Relaxed point defects in DyNiOsSi2 (I-4m2)

Each is one defect in a periodic cell, named by the atoms that it adds and removes. Nearby atoms may have rearranged, and its site needn't be the most stable one. Unless it was free, the lattice is the bulk crystal's, which may come from another functional.

One interstitial H atom (Dy2HNi2Os2Si4), relaxed in r2SCAN with the lattice free:
11
Lattice="3.9522 3.9862 0 3.9557 -3.9898 0 -5.9336 5.9847 -5.0091" pbc="T T T"
Dy -1.884 2.078 -4.977
Dy -1.922 6.082 -4.977
Si -3.868 4.083 -3.743
Si 0.061 4.077 -3.743
Ni 2.053 0.09 -2.499
Os 0.075 2.085 -2.484
Os 4.029 2.083 -2.488
Ni 2.051 4.078 -2.483
Si 2.053 -1.857 -1.213
Si 2.052 2.038 -1.213
H 2.051 4.078 -0.87
